Relaxed structures: I4/mmm In(110) on R-3 Mo3Te4(10-11)

9 cells of In(110) on 2 of Mo3Te4(10-11), with [1-1-1] along [10-1-2]; the film is strained by +3.2% and −1.3% in the plane and −1.4% along its normal. The learned potential PET-MAD placed the film on the substrate, for up to three pairs of terminations. DFT then relaxed up to 6 Å on each side of the interface, with the rest of the substrate held and the rest of the film rigid, and the same atoms of each slab alone.

The interface (In45Mo24Te32), relaxed in r2SCAN+rVV10:
101
Lattice="6.804 7.1072 0 -7.424 7.1072 0 0 0 38.4" pbc="T T F"
Te 1.166 3.732 7.323
Te 0.857 10.839 7.323
Te -2.287 5.024 7.999
Te -2.597 12.132 7.999
Te -5.303 7.386 8.295
Te 1.811 7.386 8.295
Mo -3.949 9.795 8.329
Mo 3.165 9.795 8.329
Te -1.713 8.436 9.162
Te 5.401 8.436 9.162
Mo -4.618 4.835 9.477
Mo 2.496 4.835 9.477
Mo 1.144 2.504 9.768
Mo 0.835 9.611 9.768
Mo -2.385 3.69 10.391
Mo -2.696 10.797 10.391
Mo -4.072 8.406 10.639
Mo 3.042 8.406 10.639
Te 0.175 4.846 10.936
Te -0.135 11.954 10.936
Te -3.387 5.874 11.782
Te 3.727 5.874 11.782
Mo 2.414 3.473 11.888
Mo 2.104 10.58 11.888
Te 1.057 1.104 12.111
Te 0.747 8.211 12.111
Te -2.3 2.337 12.768
Te -2.61 9.444 12.768
Te 1.37 4.123 14.443
Te 1.06 11.23 14.443
Te -1.984 5.345 15.104
Te 5.116 5.352 15.066
Te 2.153 7.72 15.449
Mo -3.645 10.1 15.36
Mo 3.467 10.098 15.366
Te -4.944 7.727 15.471
Te -1.096 1.679 16.305
Te -1.419 8.775 16.297
Mo -4.306 5.176 16.557
Mo 2.817 5.178 16.555
Mo 1.485 2.808 16.848
Mo 1.155 9.916 16.834
Mo -2.119 4.006 17.526
Mo -2.407 11.136 17.491
Mo -3.717 8.804 17.797
Mo 3.388 8.777 17.756
Te 0.44 5.189 17.884
Te 0.125 12.331 17.869
Te -3.026 6.25 18.849
Te 4.106 6.25 18.845
Mo 2.363 10.986 18.939
Mo 2.72 3.896 18.956
Te 1.095 8.515 19.213
Te 1.387 1.476 19.283
Te -2.103 2.711 20.008
Te -2.273 9.9 19.959
In 0.774 5.073 20.827
In 0.278 12.334 20.846
In -1.041 7.284 21.442
In 2.088 10.054 21.709
In 5.417 6.849 21.77
In 3.447 4.285 21.888
In -3.918 6.415 21.942
In 1.09 1.93 22.294
In -1.244 4.036 22.896
In 2.491 7.655 23.589
In -0.221 9.24 23.731
In 1.448 4.88 24.13
In -6.277 6.404 24.085
In -1.93 11.621 24.125
In -3.868 9.019 24.153
In -1.483 1.445 24.372
In -4.024 4.11 24.389
In -1.703 6.616 24.442
In 0.942 1.73 26.567
In -1.532 4.099 26.567
In 3.21 4.099 26.567
In -4.007 6.468 26.567
In 0.736 6.468 26.567
In 5.478 6.468 26.567
In -1.739 8.837 26.567
In 3.004 8.837 26.567
In 0.529 11.206 26.567
In -1.428 1.725 28.869
In -3.902 4.094 28.869
In 0.84 4.094 28.869
In -6.377 6.463 28.869
In -1.634 6.463 28.869
In 3.108 6.463 28.869
In -4.109 8.832 28.869
In 0.634 8.832 28.869
In -1.841 11.201 28.869
In 0.944 1.729 31.171
In -1.531 4.098 31.171
In 3.212 4.098 31.171
In -4.006 6.467 31.171
In 0.737 6.467 31.171
In 5.48 6.467 31.171
In -1.738 8.836 31.171
In 3.005 8.836 31.171
In 0.53 11.205 31.171

The strained slab of I4/mmm In(110) alone (In45), relaxed in r2SCAN+rVV10:
45
Lattice="6.804 7.1072 0 -7.424 7.1072 0 0 0 22.4" pbc="T T F"
In 0.989 1.883 6.393
In -1.486 4.252 6.393
In 3.256 4.252 6.393
In -3.961 6.621 6.393
In 0.782 6.621 6.393
In 5.524 6.621 6.393
In -1.693 8.99 6.393
In 3.05 8.99 6.393
In 0.575 11.359 6.393
In -1.383 1.883 8.816
In -3.858 4.252 8.816
In 0.885 4.252 8.816
In -6.332 6.621 8.816
In -1.59 6.621 8.816
In 3.153 6.621 8.816
In -4.064 8.99 8.816
In 0.678 8.99 8.816
In -1.796 11.359 8.816
In 0.989 1.883 11.203
In -1.486 4.252 11.203
In 3.257 4.252 11.203
In -3.961 6.621 11.203
In 0.782 6.621 11.203
In 5.525 6.621 11.203
In -1.693 8.99 11.203
In 3.05 8.99 11.203
In 0.575 11.359 11.203
In -1.382 1.877 13.505
In -3.856 4.246 13.505
In 0.886 4.246 13.505
In -6.331 6.615 13.505
In -1.588 6.615 13.505
In 3.154 6.616 13.505
In -4.063 8.985 13.505
In 0.68 8.985 13.505
In -1.795 11.354 13.505
In 0.99 1.881 15.807
In -1.485 4.25 15.807
In 3.258 4.25 15.807
In -3.959 6.62 15.807
In 0.783 6.62 15.807
In 5.526 6.62 15.807
In -1.692 8.989 15.807
In 3.051 8.989 15.807
In 0.577 11.358 15.807
